Relaxed structures: Fm-3m Au(111) on Pnma LaInO3(110)

8 cells of Au(111) on 1 of LaInO3(110), with [10-1] along [001]; the film is strained by +0.8% and −1.6% in the plane and +0.6% along its normal. The learned potential PET-MAD placed the film on the substrate, for up to three pairs of terminations. DFT then relaxed up to 6 Å on each side of the interface, with the rest of the substrate held and the rest of the film rigid, and the same atoms of each slab alone.

The interface (40 Au, 16 In, 16 La and 48 O atoms), relaxed in r2SCAN+rVV10:
120
Lattice="5.7234 0 0 0 10.1474 0 0 0 44.8" pbc="T T F"
La 5.609 0.498 7.063
O 0.737 8.513 7.234
O 3.375 0.249 7.337
O 4.89 2.654 7.67
In 2.994 2.065 8.396
In 0.007 7.11 8.438
O 1.124 0.946 8.975
La 2.651 9.033 9.199
O 2.217 3.757 9.281
O 4.752 5.682 9.483
La 5.673 3.448 9.722
O 1.713 6.885 9.651
O 4.955 8.644 9.727
O 3.942 1.289 10.13
In 2.879 5.358 10.571
In 5.693 0.265 10.768
O 1.721 9.359 11.369
O 0.633 2.089 11.7
La 0.08 7.17 11.676
O 4.004 3.936 11.808
O 1.165 5.04 11.931
O 3.497 6.851 12.099
La 2.934 1.807 12.19
O 4.604 9.766 12.48
In 0 3.621 13.089
In 2.862 8.694 13.089
O 1.121 7.602 13.754
La 2.772 5.474 14.035
O 2.208 0.373 14.074
O 4.603 2.17 14.251
O 1.741 3.333 14.335
O 5.069 5.13 14.512
La 5.634 0.028 14.551
O 3.982 8.048 14.832
In 2.862 1.882 15.497
In 0 6.955 15.497
O 1.741 5.863 16.163
La 0.089 3.735 16.443
O 0.654 8.781 16.482
O 3.982 0.431 16.659
O 1.121 1.594 16.744
O 3.516 3.391 16.92
La 2.951 8.437 16.959
O 4.603 6.309 17.24
In 0 0.143 17.905
In 2.862 5.217 17.905
O 1.121 4.124 18.571
La 2.772 1.997 18.851
O 2.208 7.042 18.89
O 4.603 8.839 19.067
O 1.741 10.002 19.152
O 5.069 1.652 19.328
La 5.634 6.698 19.367
O 3.982 4.57 19.648
In 0 3.478 20.313
In 2.862 8.551 20.313
O 1.696 2.384 20.978
La 0.092 0.212 21.28
O 0.656 5.28 21.354
O 4.047 7.137 21.468
O 1.15 8.25 21.59
O 3.51 10.077 21.647
La 2.984 5.036 21.809
O 4.551 2.882 22.015
In 2.88 1.742 22.576
In 0.055 6.8 22.838
O 1.231 0.692 23.419
La 2.831 8.681 23.642
O 4.556 5.346 23.771
O 1.941 6.451 23.84
O 2.268 3.45 23.995
La 5.604 3.245 24.114
O 5.095 8.398 24.055
O 4.152 0.999 24.199
In 0.074 10.005 25.118
In 2.999 5.293 25.236
La 2.743 1.746 25.813
O 2.043 9.475 25.765
O 0.413 1.748 26.034
O 4.153 3.719 26.04
Au 3.279 6.648 27.693
Au 0.378 6.678 27.837
Au 4.77 9.103 27.904
Au 1.902 9.123 27.991
Au 4.704 4.111 28.133
Au 1.815 4.299 28.06
Au 0.527 1.647 28.246
Au 3.467 1.355 28.56
Au 1.825 7.427 30.354
Au 4.705 7.425 30.383
Au 0.415 9.957 30.434
Au 1.885 2.452 30.535
Au 0.398 4.988 30.454
Au 3.273 4.981 30.479
Au 4.793 2.479 30.609
Au 3.256 9.816 30.608
Au 1.865 0.7 32.873
Au 4.727 0.7 32.873
Au 0.434 3.237 32.873
Au 3.296 3.237 32.873
Au 1.865 5.774 32.873
Au 4.727 5.774 32.873
Au 0.434 8.311 32.873
Au 3.296 8.311 32.873
Au 0.436 1.549 35.259
Au 3.298 1.549 35.259
Au 1.867 4.086 35.259
Au 4.729 4.086 35.259
Au 0.436 6.623 35.259
Au 3.298 6.623 35.259
Au 1.867 9.159 35.259
Au 4.729 9.159 35.259
Au 1.869 2.403 37.704
Au 4.731 2.403 37.704
Au 0.438 4.94 37.704
Au 3.3 4.94 37.704
Au 1.869 7.476 37.704
Au 4.731 7.476 37.704
Au 0.438 10.013 37.704
Au 3.3 10.013 37.704

The slab of Pnma LaInO3(110) alone (16 In, 16 La and 48 O atoms), relaxed in r2SCAN+rVV10:
80
Lattice="5.7234 0 0 0 10.1474 0 0 0 33.6" pbc="T T F"
La 5.609 0.498 7.179
O 0.737 8.513 7.351
O 3.375 0.249 7.453
O 4.89 2.654 7.786
In 2.994 2.065 8.512
In 0.007 7.11 8.554
O 1.124 0.946 9.091
La 2.651 9.033 9.316
O 2.217 3.757 9.397
O 4.752 5.682 9.6
La 5.673 3.448 9.838
O 1.713 6.885 9.767
O 4.955 8.644 9.843
O 3.942 1.289 10.246
In 2.879 5.358 10.687
In 5.693 0.265 10.885
O 1.721 9.359 11.485
O 0.633 2.089 11.816
La 0.08 7.17 11.792
O 4.004 3.936 11.924
O 1.165 5.04 12.047
O 3.497 6.851 12.215
La 2.934 1.807 12.307
O 4.604 9.766 12.597
In 0 3.621 13.205
In 2.862 8.694 13.205
O 1.121 7.602 13.871
O 2.208 0.373 14.19
La 2.772 5.474 14.151
O 4.603 2.17 14.367
O 1.741 3.333 14.452
O 5.069 5.13 14.629
La 5.634 0.028 14.667
O 3.982 8.048 14.948
In 2.862 1.882 15.613
In 0 6.955 15.613
O 1.741 5.863 16.279
La 0.089 3.735 16.559
O 0.654 8.781 16.598
O 3.982 0.431 16.775
O 1.121 1.594 16.86
O 3.516 3.391 17.037
La 2.951 8.437 17.075
O 4.603 6.309 17.356
In 0 0.143 18.021
In 2.862 5.217 18.021
O 1.121 4.124 18.687
La 2.772 1.997 18.968
O 2.208 7.042 19.006
O 4.603 8.839 19.183
O 1.741 10.002 19.268
O 5.069 1.652 19.445
La 5.634 6.698 19.483
O 3.982 4.57 19.764
In 0 3.478 20.429
In 2.862 8.551 20.429
O 1.735 2.412 21.053
La 0.07 0.21 21.333
O 0.64 5.314 21.432
O 4.034 7.126 21.584
O 1.142 8.234 21.716
La 2.946 5.007 21.836
O 3.494 10.078 21.817
O 4.569 2.82 22.143
In 2.834 1.752 22.749
In 0.018 6.811 22.953
O 1.086 0.734 23.403
La 2.809 8.717 23.803
O 2.114 3.494 23.859
O 4.576 5.286 23.874
O 1.891 6.485 24.036
O 5.07 8.399 24.247
La 5.531 3.136 24.291
O 3.998 1.073 24.527
In 2.884 5.077 25.094
In 0.123 10.1 25.126
O 2.018 9.514 25.844
O 0.476 1.772 26.186
O 3.614 3.713 26.338
La 2.728 1.576 26.402

The strained slab of Fm-3m Au(111) alone (40 Au atoms), relaxed in r2SCAN+rVV10:
40
Lattice="5.7234 0 0 0 10.1474 0 0 0 23.04" pbc="T T F"
Au 0.427 1.56 6.773
Au 3.288 1.561 6.773
Au 1.857 4.097 6.773
Au 4.718 4.098 6.773
Au 0.428 6.634 6.774
Au 3.289 6.635 6.773
Au 1.858 9.171 6.773
Au 4.72 9.171 6.773
Au 1.857 2.419 9.166
Au 4.718 2.419 9.166
Au 0.425 4.956 9.167
Au 3.287 4.956 9.166
Au 1.857 7.493 9.166
Au 4.719 7.493 9.166
Au 0.426 10.03 9.166
Au 3.288 10.03 9.166
Au 1.857 0.737 11.525
Au 4.719 0.737 11.525
Au 0.426 3.273 11.525
Au 3.288 3.273 11.525
Au 1.857 5.81 11.525
Au 4.719 5.81 11.525
Au 0.426 8.347 11.525
Au 3.288 8.347 11.525
Au 0.428 1.585 13.911
Au 3.289 1.585 13.911
Au 1.858 4.122 13.911
Au 4.72 4.122 13.911
Au 0.428 6.659 13.911
Au 3.289 6.659 13.911
Au 1.858 9.196 13.911
Au 4.72 9.196 13.911
Au 1.861 2.439 16.356
Au 4.722 2.439 16.356
Au 0.43 4.976 16.356
Au 3.292 4.976 16.356
Au 1.861 7.513 16.356
Au 4.722 7.513 16.356
Au 0.43 10.05 16.356
Au 3.292 10.05 16.356

The interface (40 Au, 16 In, 16 La and 48 O atoms), relaxed in r2SCAN+rVV10:
120
Lattice="5.7234 0 0 0 10.1474 0 0 0 44.8" pbc="T T F"
O 0.668 5.764 7.008
La 2.809 5.466 7.431
O 3.663 7.589 7.504
O 4.089 3.306 7.615
In 5.558 7.076 8.286
In 2.741 2.126 8.493
O 1.356 0.714 8.81
O 1.981 3.936 9.307
La 2.848 8.905 9.268
La 5.44 3.558 9.623
O 4.513 5.686 9.572
O 1.663 6.863 9.586
O 5.189 8.66 9.689
O 4.035 1.358 9.997
In 0.092 0.33 10.624
In 2.763 5.366 10.749
O 1.777 9.391 11.389
O 0.679 2.157 11.592
La 0.077 7.258 11.637
O 3.948 3.884 11.837
O 1.099 5.121 12.032
O 3.492 6.892 12.108
La 2.974 1.727 12.175
O 4.627 9.796 12.4
In 0 3.621 13.093
In 2.862 8.694 13.093
O 1.121 7.602 13.758
La 2.772 5.474 14.039
O 2.208 0.373 14.078
O 4.603 2.17 14.255
O 1.741 3.333 14.339
O 5.069 5.13 14.516
La 5.634 0.028 14.555
O 3.982 8.048 14.836
In 2.862 1.882 15.501
In 0 6.955 15.501
O 1.741 5.863 16.167
La 0.089 3.735 16.447
O 0.654 8.781 16.486
O 3.982 0.431 16.663
O 1.121 1.594 16.748
O 3.516 3.391 16.924
La 2.951 8.437 16.963
O 4.603 6.309 17.244
In 0 0.143 17.909
In 2.862 5.217 17.909
O 1.121 4.124 18.575
La 2.772 1.997 18.855
O 2.208 7.042 18.894
O 4.603 8.839 19.071
O 1.741 10.002 19.156
O 5.069 1.652 19.332
La 5.634 6.698 19.371
O 3.982 4.57 19.652
In 0 3.478 20.317
In 2.862 8.551 20.317
O 1.754 2.382 21.023
La 0.096 0.297 21.314
O 0.633 5.298 21.282
O 3.964 7.068 21.422
O 1.091 8.306 21.541
La 2.932 4.93 21.738
O 3.504 10.033 21.798
O 4.642 2.808 22.045
In 5.674 6.846 22.626
In 2.927 1.708 22.792
O 1.159 0.718 23.546
O 2.296 3.547 23.679
O 1.702 6.509 23.795
La 2.696 8.668 23.811
O 4.605 5.319 23.875
O 5.005 8.382 24.075
La 5.706 3.172 24.169
O 4.188 1.26 24.501
In 2.777 5.085 25.05
In 5.646 0.019 25.245
La 0.023 6.79 25.774
O 1.405 8.838 25.818
O 0.938 4.597 25.938
O 3.424 6.715 26.123
Au 0.144 1.524 27.746
Au 3.011 1.559 27.94
Au 1.509 3.989 28.099
Au 4.374 3.996 28.115
Au 1.666 9.191 28.109
Au 4.516 9.261 28.062
Au 3.109 6.662 28.288
Au 0.247 6.552 28.607
Au 1.609 2.376 30.438
Au 4.463 2.35 30.513
Au 3.004 4.917 30.518
Au 0.204 10.059 30.502
Au 3.044 10.073 30.479
Au 0.138 4.799 30.641
Au 1.689 7.562 30.635
Au 4.476 7.569 30.631
Au 1.624 0.737 32.924
Au 4.486 0.737 32.924
Au 0.193 3.274 32.924
Au 3.055 3.274 32.924
Au 1.624 5.811 32.924
Au 4.486 5.811 32.924
Au 0.193 8.348 32.924
Au 3.055 8.348 32.924
Au 0.195 1.586 35.31
Au 3.057 1.586 35.31
Au 1.626 4.123 35.31
Au 4.487 4.123 35.31
Au 0.195 6.66 35.31
Au 3.057 6.66 35.31
Au 1.626 9.197 35.31
Au 4.487 9.197 35.31
Au 1.628 2.44 37.756
Au 4.49 2.44 37.756
Au 0.197 4.977 37.756
Au 3.059 4.977 37.756
Au 1.628 7.514 37.756
Au 4.49 7.514 37.756
Au 0.197 10.051 37.756
Au 3.059 10.051 37.756

The slab of Pnma LaInO3(110) alone (16 In, 16 La and 48 O atoms), relaxed in r2SCAN+rVV10:
80
Lattice="5.7234 0 0 0 10.1474 0 0 0 33.6" pbc="T T F"
O 0.668 5.764 7.101
La 2.809 5.466 7.524
O 3.663 7.589 7.596
O 4.089 3.306 7.708
In 5.558 7.076 8.379
In 2.741 2.126 8.586
O 1.356 0.714 8.903
O 1.981 3.936 9.4
La 2.848 8.905 9.361
La 5.44 3.558 9.715
O 4.513 5.686 9.665
O 1.663 6.863 9.679
O 5.189 8.66 9.782
O 4.035 1.358 10.09
In 0.092 0.33 10.717
In 2.763 5.366 10.842
O 1.777 9.391 11.482
O 0.679 2.157 11.684
La 0.077 7.258 11.73
O 3.948 3.884 11.93
O 1.099 5.121 12.125
O 3.492 6.892 12.201
La 2.974 1.727 12.268
O 4.627 9.796 12.493
In 0 3.621 13.186
In 2.862 8.694 13.186
O 1.121 7.602 13.851
La 2.772 5.474 14.132
O 2.208 0.373 14.171
O 4.603 2.17 14.347
O 1.741 3.333 14.432
La 5.634 0.028 14.648
O 5.069 5.13 14.609
O 3.982 8.048 14.928
In 2.862 1.882 15.594
In 0 6.955 15.594
O 1.741 5.863 16.259
La 0.089 3.735 16.54
O 0.654 8.781 16.579
O 3.982 0.431 16.756
O 1.121 1.594 16.84
O 3.516 3.391 17.017
La 2.951 8.437 17.056
O 4.603 6.309 17.337
In 0 0.143 18.002
In 2.862 5.217 18.002
O 1.121 4.124 18.668
La 2.772 1.997 18.948
O 2.208 7.042 18.987
O 4.603 8.839 19.164
O 1.741 10.002 19.248
O 5.069 1.652 19.425
La 5.634 6.698 19.464
O 3.982 4.57 19.745
In 0 3.478 20.41
In 2.862 8.551 20.41
O 1.763 2.383 21.106
La 0.104 0.289 21.336
O 0.619 5.279 21.406
O 3.956 7.057 21.484
O 1.086 8.278 21.665
La 2.927 4.917 21.85
O 3.54 10.015 21.914
O 4.633 2.779 22.11
In 5.617 6.808 22.769
In 2.952 1.696 22.883
O 1.185 0.65 23.511
O 2.318 3.508 23.814
O 4.501 5.309 23.909
O 1.643 6.481 23.937
La 2.584 8.594 23.867
La 5.7 3.29 24.225
O 4.848 8.247 24.209
O 4.24 1.327 24.69
In 5.615 10.055 25.023
In 2.696 5.095 25.213
O 1.239 8.86 25.891
O 0.807 4.601 26.006
La 5.673 6.722 26.122
O 3.547 6.4 26.496
